Relaxed structures from a DFT study of these cases:
- a Si dangling bond (backed by three C) with added SH near the interface of SiO2 on the polar faces of 4H-SiC
- a Si dangling bond (backed by three C) near the interface of SiO2 on the polar faces of 4H-SiC

They can include metastable forms and reference structures, such as a clean host or a free molecule. Learned potentials proposed many of the starting structures, and made any amorphous part.

A periodic cell (C91H8O63SSi120, charge +2), relaxed in r2SCAN:
283
Lattice="11.0972 0 0 -0.4268 11.089 0 -0.8096 0.6209 25.9901" pbc="T T T"
C 4.068 4.624 0.499
C 4.938 1.623 0.633
C 3.179 7.615 0.618
C 10.858 0.1 0.748
C 7.969 1.032 0.716
C 1.892 2.372 0.743
C 0.972 5.285 0.702
C 6.168 6.852 0.691
C 8.287 9.016 0.693
C 2.325 10.55 0.741
C 10.018 3.037 0.769
C 7.035 3.876 0.766
C 9.194 6.049 0.789
C 0.193 8.278 0.789
C 5.309 9.804 0.769
Si 3.63 2.889 1.22
Si 2.761 5.848 1.159
Si 6.594 2.164 1.336
Si 5.741 5.122 1.285
Si 7.856 7.319 1.344
Si 4.883 8.076 1.322
Si 1.905 8.812 1.329
Si 7.035 10.312 1.254
Si 4.037 11.034 1.347
Si 1.464 0.651 1.363
Si 0.605 3.564 1.371
Si 8.739 4.302 1.376
Si -0.219 6.585 1.427
Si 9.988 9.492 1.366
Si 9.639 1.353 1.482
C 2.751 5.83 3.115
C 1.472 0.657 3.247
C 6.598 2.136 3.223
C 3.622 2.885 3.151
C 0.621 3.597 3.25
C 5.731 5.098 3.186
C 7.881 7.305 3.224
C 4.881 8.059 3.207
C 1.908 8.794 3.221
C 10.005 9.509 3.249
C 7.038 10.299 3.179
C 4.038 11.023 3.229
C 9.605 1.375 3.318
C 8.738 4.344 3.25
C -0.219 6.559 3.276
Si 3.185 1.167 3.846
Si 5.308 3.375 3.832
Si 2.342 4.114 3.811
Si 7.438 5.582 3.847
Si 4.449 6.33 3.815
Si 1.5 7.064 3.843
Si 6.591 8.561 3.828
Si 6.17 0.416 3.852
Si 0.212 1.883 3.91
Si 8.299 2.62 3.88
Si 10.445 4.831 3.881
Si 9.583 7.796 3.882
Si 3.607 9.297 3.856
Si 0.622 10.017 3.871
Si 8.727 10.74 3.889
C 6.168 0.403 5.746
C 5.312 3.367 5.734
C 2.342 4.113 5.725
C 7.441 5.583 5.739
C 4.451 6.331 5.72
C 1.492 7.062 5.74
C 6.588 8.553 5.728
C 3.183 1.16 5.752
C 0.201 1.885 5.786
C 8.296 2.619 5.761
C 10.442 4.837 5.761
C 9.584 7.795 5.763
C 3.606 9.292 5.752
C 0.621 10.018 5.768
C 8.723 10.742 5.77
Si 1.482 0.655 6.399
Si 9.579 1.382 6.38
Si 6.585 2.123 6.371
Si 3.612 2.879 6.381
Si 0.64 3.614 6.375
Si 8.728 4.346 6.365
Si 5.728 5.096 6.354
Si 2.762 5.83 6.376
Si -0.216 6.565 6.366
Si 7.865 7.313 6.357
Si 4.882 8.053 6.365
Si 1.907 8.786 6.385
Si 10.011 9.52 6.394
Si 7.015 10.265 6.39
Si 4.035 11.012 6.386
C 8.725 4.346 8.245
C 5.718 5.1 8.24
C -0.219 6.572 8.246
C 7.854 7.323 8.235
C 1.475 0.66 8.292
C 9.572 1.382 8.254
C 6.575 2.115 8.255
C 3.608 2.876 8.284
C 0.639 3.618 8.256
C 2.752 5.832 8.277
C 4.877 8.054 8.262
C 1.901 8.787 8.279
C 10.005 9.527 8.279
C 7.008 10.27 8.281
C 4.027 11.01 8.286
Si 10.036 3.095 8.85
Si 6.986 3.845 8.834
Si 9.156 6.101 8.819
Si 7.87 0.907 8.913
Si 4.877 1.64 8.939
Si 1.905 2.389 8.926
Si 4.025 4.598 8.918
Si 1.049 5.334 8.907
Si 6.155 6.82 8.883
Si 3.18 7.555 8.917
Si 0.192 8.292 8.898
Si 8.29 9.037 8.9
Si 5.303 9.773 8.921
Si 2.326 10.51 8.921
Si -0.669 11.257 8.907
C 10.043 3.088 10.715
C 6.97 3.836 10.686
C 9.141 6.11 10.675
C 7.871 0.913 10.823
C 1.898 2.4 10.837
C 4.021 4.601 10.834
C 1.04 5.334 10.823
C 6.146 6.819 10.778
C 3.177 7.557 10.831
C 0.181 8.29 10.795
C 8.283 9.037 10.795
C 5.298 9.772 10.827
C 2.316 10.51 10.818
C -0.677 11.268 10.8
C 4.869 1.638 10.869
Si 8.717 4.342 11.1
Si 1.46 0.667 11.419
Si 5.757 5.083 11.39
Si -0.274 6.553 11.371
Si 7.856 7.294 11.379
Si 1.881 8.786 11.431
Si 9.998 9.541 11.395
Si 7.007 10.273 11.441
Si 9.576 1.419 11.457
Si 6.596 2.15 11.451
Si 3.591 2.889 11.507
Si 0.595 3.612 11.468
Si 2.747 5.838 11.466
Si 4.888 8.05 11.467
Si 4.014 10.986 11.488
C 8.716 4.327 12.825
C 1.465 0.67 13.279
C 5.797 5.066 13.266
C -0.332 6.529 13.288
C 7.856 7.264 13.272
C 1.854 8.779 13.337
C 9.996 9.56 13.269
C 7.005 10.273 13.329
C 9.575 1.45 13.439
C 6.611 2.159 13.377
C 0.558 3.623 13.435
C 2.757 5.852 13.405
C 4.899 8.039 13.411
C 4.01 10.964 13.413
C 3.579 2.906 13.47
Si 7.614 5.43 13.8
Si 9.534 7.825 13.812
Si 8.336 2.868 13.89
Si 10.167 4.775 13.858
Si 1.379 7.061 13.877
Si 0.592 10.051 13.896
Si 8.705 10.781 13.936
Si 6.161 0.419 13.982
Si 3.158 1.133 13.974
Si 0.214 1.866 14.015
Si 5.349 3.394 13.963
Si 4.555 6.286 13.95
Si 6.63 8.529 13.968
Si 3.556 9.203 14.05
Si 2.25 4.168 14.074
C 8.699 4.405 15.15
O 9.4 7.949 15.44
O 6.069 0.432 15.599
O 2.966 1.005 15.604
O 5.573 3.589 15.585
O 4.836 6.122 15.569
O 6.919 8.591 15.61
O 0.655 10.204 15.553
O 8.701 10.537 15.571
O 0.441 1.65 15.674
O 2.073 4.444 15.702
O 3.336 8.9 15.665
S 0.597 6.972 15.947
Si 1.544 0.541 16.247
H 8.683 4.45 16.236
Si 8.407 9.043 16.15
H 0.672 8.285 16.273
Si 5.267 4.868 16.529
H 10.434 1.742 17.129
Si 2.519 5.058 17.149
Si 6.286 0.763 17.158
O 2.708 6.69 17.181
Si 3.218 8.251 17.16
O 7.499 1.819 17.29
O 3.982 4.457 17.424
O 6.351 5.267 17.648
O 8.801 8.951 17.688
O 4.946 1.43 17.792
O 4.679 8.252 17.786
O 1.275 11.472 17.837
O 6.224 10.434 17.877
O 10.046 1.495 17.979
O 2.149 9.062 18.074
Si 8.644 2.156 18.389
O 1.587 4.569 18.365
O 8.794 3.776 18.502
O 9.037 6.478 18.672
Si 5.707 9.114 18.67
Si 8.472 7.976 18.941
Si 1.548 10.303 18.957
O 6.866 8.069 19.073
Si 4.628 2.215 19.184
O 3.062 2.593 19.318
Si 5.96 5.035 19.253
O 5.573 3.479 19.43
Si 8.779 5.077 19.47
Si 1.946 3.684 19.7
H 4.899 5.932 19.703
O 0.135 9.998 19.659
O 8.164 1.467 19.775
O 4.962 9.592 19.998
O 7.307 5.249 20.123
O 0.586 2.976 20.218
O 2.587 10.646 20.163
O 5.026 1.178 20.349
O 9.139 8.569 20.268
O 9.874 4.866 20.631
Si 4.126 10.77 20.696
Si -0.951 9.699 20.821
O 2.479 4.65 20.914
Si 8.693 1.167 21.269
Si -0.472 3.592 21.299
O 9.284 10.989 21.279
O 9.552 2.474 21.72
O 1.069 6.702 21.754
O -0.194 9.047 22.096
O 7.389 0.92 22.221
Si 1.671 5.255 22.189
O 4.555 10.648 22.252
O 0.436 4.218 22.512
Si 0.211 7.641 22.755
Si 5.657 11.523 23.076
O 9.973 6.8 23.188
O 2.538 5.533 23.528
O 5.247 1.574 23.829
O 8.836 4.455 24.089
O 1.145 7.904 24.059
O 4.108 3.696 24.213
O 9.766 2.019 24.305
O 5.102 5.976 24.313
O 3.949 8.169 24.263
O 6.695 8.236 24.274
O 2.402 10.104 24.324
O 8.731 10.353 24.324
O 6.184 10.657 24.325
O 0.012 11.234 24.318
O 2.636 1.572 24.351
Si 9.595 5.872 24.444
Si 3.693 5.173 24.601
Si 4.087 2.198 24.731
Si 5.335 7.504 24.807
Si 2.453 8.549 24.753
Si 7.334 9.659 24.825
Si 1.512 11.309 24.883
Si 9.644 11.613 24.868
Si 8.803 3.112 25.027
O 7.449 2.132 25.319
O -0.095 5.672 25.279
O 8.565 6.76 25.349
H 1 3.005 25.638
H 6.258 4.484 25.661
H -0.636 8.85 25.683
H 4.467 10.433 25.666

A periodic cell (C91H8O63SSi120, charge +3, net moment 1 μB), relaxed in r2SCAN:
283
Lattice="11.0972 0 0 -0.4268 11.089 0 -0.8096 0.6209 25.9901" pbc="T T T"
C 4.063 4.625 0.496
C 4.936 1.624 0.63
C 3.18 7.617 0.611
C 10.858 0.101 0.742
C 7.969 1.033 0.707
C 1.89 2.375 0.739
C 0.963 5.278 0.688
C 6.172 6.851 0.686
C 8.29 9.017 0.688
C 2.324 10.554 0.736
C 10.014 3.035 0.761
C 7.031 3.876 0.76
C 9.201 6.042 0.77
C 0.196 8.281 0.782
C 5.308 9.806 0.763
Si 3.628 2.891 1.219
Si 2.762 5.858 1.159
Si 7.032 10.316 1.249
Si 6.588 2.164 1.333
Si 5.738 5.124 1.284
Si 7.853 7.331 1.345
Si 4.882 8.081 1.319
Si 1.908 8.819 1.327
Si 4.034 11.037 1.344
Si 1.463 0.653 1.361
Si 0.598 3.56 1.371
Si 8.735 4.297 1.373
Si -0.218 6.602 1.432
Si 9.987 9.499 1.365
Si 9.636 1.353 1.479
C 3.621 2.886 3.149
C 2.748 5.832 3.111
C 1.472 0.659 3.244
C 6.598 2.137 3.219
C 0.619 3.598 3.247
C 8.737 4.345 3.244
C 5.73 5.099 3.183
C 7.884 7.305 3.22
C 4.881 8.06 3.203
C 1.908 8.796 3.217
C 10.006 9.511 3.245
C 7.039 10.3 3.173
C 4.037 11.024 3.226
C 9.605 1.377 3.315
C -0.219 6.56 3.271
Si 3.185 1.169 3.846
Si 5.307 3.376 3.832
Si 2.341 4.115 3.811
Si 7.436 5.582 3.846
Si 4.448 6.332 3.814
Si 1.502 7.069 3.844
Si 6.589 8.565 3.826
Si 6.168 0.418 3.851
Si 0.211 1.885 3.91
Si 8.298 2.621 3.878
Si 10.443 4.832 3.88
Si 9.581 7.802 3.883
Si 3.607 9.3 3.856
Si 0.622 10.021 3.871
Si 8.726 10.743 3.887
C 6.168 0.404 5.743
C 5.311 3.367 5.732
C 2.342 4.114 5.724
C 7.44 5.583 5.736
C 4.451 6.331 5.717
C 1.492 7.063 5.738
C 6.589 8.553 5.723
C 3.606 9.292 5.75
C 3.184 1.161 5.75
C 0.201 1.886 5.785
C 8.296 2.619 5.758
C 10.442 4.838 5.759
C 9.585 7.796 5.762
C 0.622 10.019 5.766
C 8.724 10.743 5.768
Si 1.484 0.656 6.4
Si 9.58 1.384 6.38
Si 6.586 2.123 6.372
Si 3.612 2.879 6.382
Si 0.64 3.615 6.377
Si 8.728 4.347 6.366
Si 5.728 5.095 6.355
Si 2.762 5.83 6.377
Si -0.215 6.565 6.368
Si 7.864 7.313 6.356
Si 4.883 8.053 6.365
Si 1.908 8.786 6.386
Si 10.013 9.521 6.394
Si 7.016 10.265 6.389
Si 4.036 11.013 6.387
C 8.725 4.347 8.243
C 5.718 5.101 8.238
C -0.217 6.573 8.245
C 7.854 7.324 8.231
C 1.476 0.661 8.291
C 9.572 1.383 8.253
C 6.575 2.116 8.254
C 3.608 2.878 8.284
C 0.64 3.619 8.257
C 2.753 5.834 8.277
C 4.878 8.055 8.26
C 1.902 8.788 8.278
C 10.006 9.528 8.277
C 7.008 10.27 8.279
C 4.028 11.011 8.285
Si 6.987 3.845 8.836
Si 9.156 6.103 8.822
Si 7.872 0.906 8.915
Si 4.879 1.639 8.942
Si 1.907 2.39 8.93
Si 10.037 3.096 8.854
Si 4.027 4.598 8.923
Si 1.05 5.335 8.913
Si 6.157 6.819 8.884
Si 3.183 7.555 8.921
Si 0.195 8.292 8.901
Si 8.292 9.036 8.901
Si 5.304 9.772 8.922
Si 2.328 10.509 8.923
Si -0.666 11.258 8.909
C 10.046 3.088 10.717
C 6.972 3.838 10.685
C 9.145 6.111 10.671
C 7.872 0.914 10.823
C 1.9 2.401 10.838
C 4.022 4.603 10.837
C 1.042 5.335 10.828
C 6.149 6.819 10.777
C 3.179 7.558 10.833
C 0.182 8.289 10.794
C 8.285 9.037 10.793
C 5.3 9.773 10.825
C 2.317 10.51 10.819
C -0.675 11.27 10.799
C 4.871 1.64 10.869
Si 8.715 4.348 11.106
Si 1.46 0.67 11.423
Si 5.758 5.085 11.395
Si -0.277 6.554 11.383
Si 7.857 7.294 11.382
Si 1.88 8.787 11.436
Si 9.998 9.544 11.397
Si 7.008 10.274 11.445
Si 9.576 1.422 11.464
Si 6.596 2.154 11.456
Si 3.592 2.892 11.513
Si 0.595 3.615 11.475
Si 2.748 5.84 11.474
Si 4.889 8.052 11.471
Si 4.015 10.989 11.491
C 8.726 4.325 12.829
C 1.468 0.67 13.28
C 5.803 5.067 13.269
C -0.32 6.53 13.292
C 7.864 7.262 13.271
C 1.857 8.778 13.343
C 9.999 9.561 13.267
C 7.008 10.272 13.329
C 9.577 1.449 13.441
C 6.614 2.161 13.381
C 0.561 3.622 13.437
C 2.76 5.855 13.418
C 4.904 8.041 13.411
C 4.013 10.965 13.411
C 3.581 2.907 13.473
Si 7.619 5.429 13.806
Si 9.539 7.825 13.809
Si 8.34 2.87 13.898
Si 10.171 4.775 13.864
Si 1.379 7.058 13.876
Si 0.594 10.053 13.899
Si 8.708 10.781 13.941
Si 6.162 0.42 13.984
Si 3.161 1.134 13.977
Si 0.217 1.866 14.021
Si 5.351 3.397 13.97
Si 4.561 6.288 13.956
Si 6.638 8.527 13.971
Si 2.251 4.166 14.078
Si 3.561 9.207 14.051
C 8.7 4.408 15.158
O 9.434 7.954 15.442
O 6.065 0.427 15.598
O 2.967 1.004 15.605
O 5.566 3.597 15.592
O 4.848 6.135 15.572
O 6.938 8.579 15.608
O 0.657 10.202 15.556
O 8.708 10.532 15.572
O 0.442 1.65 15.676
O 2.058 4.441 15.705
O 3.345 8.915 15.667
S 0.574 6.992 15.996
H 8.682 4.449 16.244
Si 8.423 9.037 16.154
Si 1.545 0.541 16.252
H 0.668 8.305 16.322
Si 5.274 4.881 16.535
H 10.438 1.738 17.141
Si 2.512 5.056 17.147
O 2.652 6.703 17.114
Si 6.284 0.749 17.159
Si 3.212 8.257 17.155
O 7.499 1.803 17.288
O 3.982 4.491 17.429
O 6.358 5.269 17.654
O 8.81 8.942 17.691
O 4.945 1.417 17.794
O 4.663 8.218 17.799
O 1.276 11.472 17.839
O 6.211 10.41 17.863
O 10.044 1.483 17.986
O 2.139 9.06 18.066
Si 8.641 2.147 18.389
O 1.588 4.58 18.372
O 8.795 3.767 18.498
O 9.04 6.469 18.67
Si 5.7 9.095 18.668
Si 8.472 7.965 18.942
Si 1.542 10.301 18.959
O 6.864 8.054 19.064
Si 4.63 2.208 19.183
O 3.065 2.596 19.306
Si 5.966 5.028 19.26
O 5.579 3.471 19.42
Si 8.783 5.068 19.467
Si 1.95 3.682 19.701
H 4.905 5.922 19.715
O 0.128 9.994 19.653
O 8.155 1.462 19.775
O 4.961 9.585 19.994
O 7.314 5.239 20.128
O 0.592 2.97 20.219
O 2.584 10.636 20.162
O 9.133 8.561 20.271
O 5.019 1.173 20.353
O 9.88 4.86 20.625
Si 4.124 10.762 20.693
Si -0.958 9.697 20.816
O 2.483 4.644 20.918
Si 8.69 1.164 21.266
Si -0.471 3.585 21.294
O 9.278 10.984 21.278
O 9.552 2.469 21.717
O 1.072 6.7 21.75
O -0.194 9.049 22.091
O 7.389 0.918 22.225
Si 1.669 5.251 22.186
O 4.554 10.639 22.249
O 0.431 4.216 22.513
Si 0.214 7.645 22.743
Si 5.653 11.517 23.069
O 9.972 6.802 23.178
O 2.529 5.53 23.533
O 5.244 1.565 23.831
O 8.828 4.456 24.085
O 1.144 7.907 24.054
O 4.117 3.697 24.213
O 2.63 1.58 24.349
O 9.762 2.018 24.301
O 5.101 5.977 24.311
O 3.952 8.174 24.26
O 6.705 8.227 24.276
O 2.405 10.108 24.321
O 8.732 10.35 24.322
O 6.179 10.65 24.322
O 0.012 11.232 24.313
Si 9.59 5.87 24.421
Si 3.692 5.172 24.593
Si 4.085 2.197 24.724
Si 2.454 8.552 24.741
Si 5.336 7.504 24.798
Si 7.334 9.659 24.817
Si 1.512 11.312 24.874
Si 9.644 11.611 24.859
Si 8.798 3.109 25.018
O 7.443 2.13 25.315
O -0.107 5.699 25.281
O 8.574 6.762 25.35
H 0.998 3.008 25.633
H 6.252 4.482 25.655
H -0.634 8.852 25.677
H 4.466 10.434 25.66

A periodic cell (C91H8O63SSi120, charge +2, net moment 2 μB), relaxed in r2SCAN:
283
Lattice="11.0972 0 0 -0.4268 11.089 0 -0.8096 0.6209 25.9901" pbc="T T T"
C 4.066 4.625 0.5
C 4.937 1.624 0.633
C 3.179 7.616 0.617
C 10.858 0.101 0.748
C 7.968 1.033 0.716
C 1.891 2.374 0.744
C 0.969 5.283 0.701
C 6.169 6.853 0.691
C 8.288 9.017 0.693
C 2.324 10.552 0.741
C 10.016 3.038 0.768
C 7.033 3.877 0.766
C 9.195 6.048 0.785
C 0.193 8.28 0.788
C 5.308 9.806 0.768
Si 3.629 2.89 1.223
Si 2.761 5.852 1.163
Si 6.593 2.165 1.338
Si 5.74 5.123 1.288
Si 7.855 7.323 1.347
Si 4.882 8.079 1.324
Si 1.905 8.815 1.331
Si 7.034 10.314 1.256
Si 4.036 11.036 1.349
Si 1.463 0.652 1.365
Si 0.602 3.564 1.374
Si 8.737 4.301 1.378
Si -0.219 6.591 1.431
Si 9.988 9.495 1.368
Si 9.637 1.354 1.483
C 2.749 5.832 3.115
C 1.471 0.658 3.248
C 6.597 2.138 3.224
C 3.621 2.886 3.152
C 8.737 4.345 3.25
C 5.73 5.1 3.187
C 7.882 7.306 3.224
C 4.881 8.06 3.207
C 1.908 8.796 3.221
C 10.005 9.511 3.249
C 7.038 10.3 3.178
C 4.037 11.024 3.229
C 9.604 1.377 3.318
C 0.62 3.598 3.251
C -0.219 6.56 3.276
Si 3.185 1.169 3.849
Si 5.308 3.376 3.835
Si 2.341 4.115 3.813
Si 7.437 5.582 3.849
Si 4.448 6.332 3.817
Si 1.501 7.066 3.846
Si 6.59 8.563 3.829
Si 6.169 0.418 3.853
Si 0.211 1.884 3.913
Si 8.298 2.621 3.881
Si 10.444 4.832 3.884
Si 9.582 7.799 3.885
Si 3.607 9.299 3.858
Si 0.622 10.019 3.874
Si 8.726 10.742 3.89
C 6.168 0.405 5.746
C 5.311 3.368 5.735
C 2.341 4.114 5.727
C 7.44 5.584 5.739
C 4.45 6.332 5.72
C 1.491 7.063 5.741
C 6.588 8.554 5.727
C 3.183 1.162 5.753
C 0.2 1.886 5.787
C 8.295 2.62 5.761
C 10.441 4.838 5.762
C 9.584 7.796 5.764
C 3.605 9.293 5.752
C 0.621 10.019 5.768
C 8.723 10.744 5.77
Si 1.482 0.657 6.401
Si 9.579 1.384 6.381
Si 6.584 2.125 6.373
Si 3.611 2.881 6.383
Si 0.639 3.616 6.377
Si 8.726 4.348 6.368
Si 5.727 5.097 6.356
Si 2.76 5.831 6.378
Si -0.217 6.566 6.369
Si 7.863 7.315 6.358
Si 4.881 8.055 6.366
Si 1.906 8.787 6.386
Si 10.01 9.521 6.394
Si 7.014 10.266 6.39
Si 4.035 11.014 6.387
C 8.725 4.347 8.245
C 5.718 5.101 8.24
C -0.218 6.572 8.247
C 7.854 7.323 8.233
C 1.476 0.661 8.293
C 9.572 1.383 8.254
C 6.575 2.116 8.256
C 3.608 2.877 8.285
C 0.64 3.619 8.258
C 2.752 5.833 8.279
C 4.878 8.055 8.262
C 1.901 8.788 8.28
C 10.006 9.527 8.279
C 7.008 10.27 8.281
C 4.027 11.011 8.287
Si 6.986 3.847 8.835
Si 9.154 6.103 8.821
Si 7.87 0.908 8.912
Si 4.877 1.641 8.939
Si 1.905 2.391 8.927
Si 10.035 3.097 8.851
Si 4.025 4.599 8.92
Si 1.048 5.335 8.91
Si 6.155 6.821 8.882
Si 3.181 7.556 8.918
Si 0.192 8.293 8.899
Si 8.29 9.037 8.898
Si 5.303 9.774 8.92
Si 2.326 10.511 8.921
Si -0.668 11.259 8.907
C 10.045 3.088 10.716
C 6.972 3.838 10.686
C 9.145 6.11 10.672
C 7.872 0.913 10.823
C 1.899 2.4 10.838
C 4.022 4.603 10.837
C 1.041 5.334 10.827
C 6.149 6.819 10.778
C 3.179 7.558 10.833
C 0.182 8.289 10.795
C 8.285 9.037 10.794
C 5.3 9.772 10.826
C 2.317 10.51 10.819
C -0.675 11.269 10.8
C 4.871 1.639 10.869
Si 8.718 4.344 11.103
Si 1.462 0.667 11.418
Si 6.598 2.152 11.45
Si 5.76 5.083 11.39
Si -0.276 6.552 11.377
Si 7.859 7.292 11.376
Si 1.882 8.785 11.43
Si 10 9.542 11.392
Si 7.01 10.273 11.439
Si 9.578 1.42 11.456
Si 3.593 2.889 11.506
Si 0.596 3.612 11.468
Si 2.749 5.838 11.466
Si 4.891 8.05 11.465
Si 4.016 10.987 11.485
C 8.723 4.328 12.828
C 1.467 0.669 13.279
C 5.801 5.068 13.268
C -0.321 6.53 13.29
C 7.863 7.263 13.271
C 1.857 8.778 13.341
C 9.999 9.56 13.266
C 7.008 10.272 13.328
C 9.576 1.449 13.44
C 6.613 2.161 13.379
C 0.56 3.621 13.436
C 2.759 5.854 13.415
C 4.903 8.041 13.411
C 4.013 10.966 13.41
C 3.58 2.907 13.472
Si 7.618 5.429 13.801
Si 9.539 7.824 13.804
Si 8.34 2.869 13.891
Si 10.171 4.773 13.859
Si 4.561 6.288 13.95
Si 1.38 7.057 13.865
Si 0.594 10.051 13.893
Si 8.708 10.781 13.934
Si 6.163 0.42 13.978
Si 3.161 1.133 13.972
Si 0.216 1.865 14.014
Si 5.351 3.396 13.964
Si 6.638 8.527 13.965
Si 3.561 9.207 14.045
Si 2.251 4.165 14.071
C 8.701 4.405 15.156
O 9.433 7.952 15.439
O 6.068 0.427 15.595
O 2.966 1.004 15.604
O 5.564 3.594 15.59
O 4.843 6.134 15.571
O 6.937 8.58 15.606
O 0.657 10.199 15.554
O 8.708 10.532 15.57
O 0.44 1.647 15.675
O 2.061 4.441 15.703
O 3.345 8.917 15.666
S 0.574 6.993 15.988
Si 8.422 9.037 16.146
Si 1.544 0.54 16.245
H 8.684 4.446 16.242
H 0.665 8.308 16.307
Si 5.272 4.88 16.527
H 10.43 1.729 17.125
Si 2.514 5.058 17.142
O 2.655 6.704 17.119
Si 3.214 8.257 17.15
Si 6.281 0.752 17.154
O 7.496 1.805 17.293
O 3.984 4.492 17.43
O 6.357 5.268 17.649
O 8.806 8.942 17.686
O 4.942 1.422 17.788
O 4.666 8.218 17.795
O 1.275 11.47 17.836
O 6.206 10.416 17.867
O 10.044 1.487 17.979
O 2.148 9.06 18.071
Si 8.642 2.147 18.388
O 1.59 4.582 18.369
O 8.794 3.767 18.503
O 9.036 6.47 18.672
Si 5.698 9.097 18.666
Si 8.471 7.969 18.939
Si 1.545 10.303 18.957
O 6.864 8.06 19.067
Si 4.628 2.209 19.179
O 3.064 2.597 19.308
Si 5.964 5.029 19.253
O 5.576 3.472 19.419
Si 8.78 5.069 19.47
Si 1.95 3.687 19.699
H 4.903 5.923 19.708
O 0.132 9.993 19.655
O 8.162 1.459 19.775
O 4.954 9.582 19.993
O 7.309 5.24 20.125
O 0.59 2.977 20.214
O 2.584 10.643 20.163
O 5.023 1.173 20.344
O 9.135 8.564 20.266
O 9.876 4.861 20.628
Si 4.125 10.764 20.693
Si -0.954 9.694 20.818
O 2.484 4.647 20.916
Si 8.694 1.163 21.269
Si -0.469 3.587 21.296
O 9.283 10.983 21.279
O 9.556 2.468 21.715
O 1.07 6.697 21.753
O -0.194 9.042 22.092
O 7.389 0.919 22.221
Si 1.673 5.251 22.191
O 4.558 10.643 22.247
O 0.437 4.213 22.51
Si 0.212 7.639 22.753
Si 5.655 11.521 23.075
O 9.973 6.798 23.186
O 2.536 5.529 23.531
O 5.243 1.571 23.826
O 8.834 4.455 24.088
O 1.146 7.904 24.056
O 4.113 3.696 24.215
O 9.763 2.019 24.304
O 5.1 5.979 24.313
O 3.949 8.173 24.263
O 6.696 8.235 24.275
O 2.4 10.106 24.323
O 8.73 10.354 24.324
O 6.182 10.656 24.324
O 0.011 11.235 24.317
O 2.634 1.575 24.351
Si 9.592 5.871 24.44
Si 3.694 5.172 24.603
Si 4.086 2.198 24.732
Si 5.334 7.505 24.807
Si 2.453 8.551 24.752
Si 7.333 9.66 24.826
Si 1.511 11.312 24.883
Si 9.643 11.614 24.868
Si 8.8 3.112 25.027
O 7.445 2.133 25.318
O -0.1 5.683 25.281
O 8.564 6.76 25.349
H 0.998 3.007 25.638
H 6.255 4.484 25.661
H -0.637 8.852 25.683
H 4.465 10.434 25.666
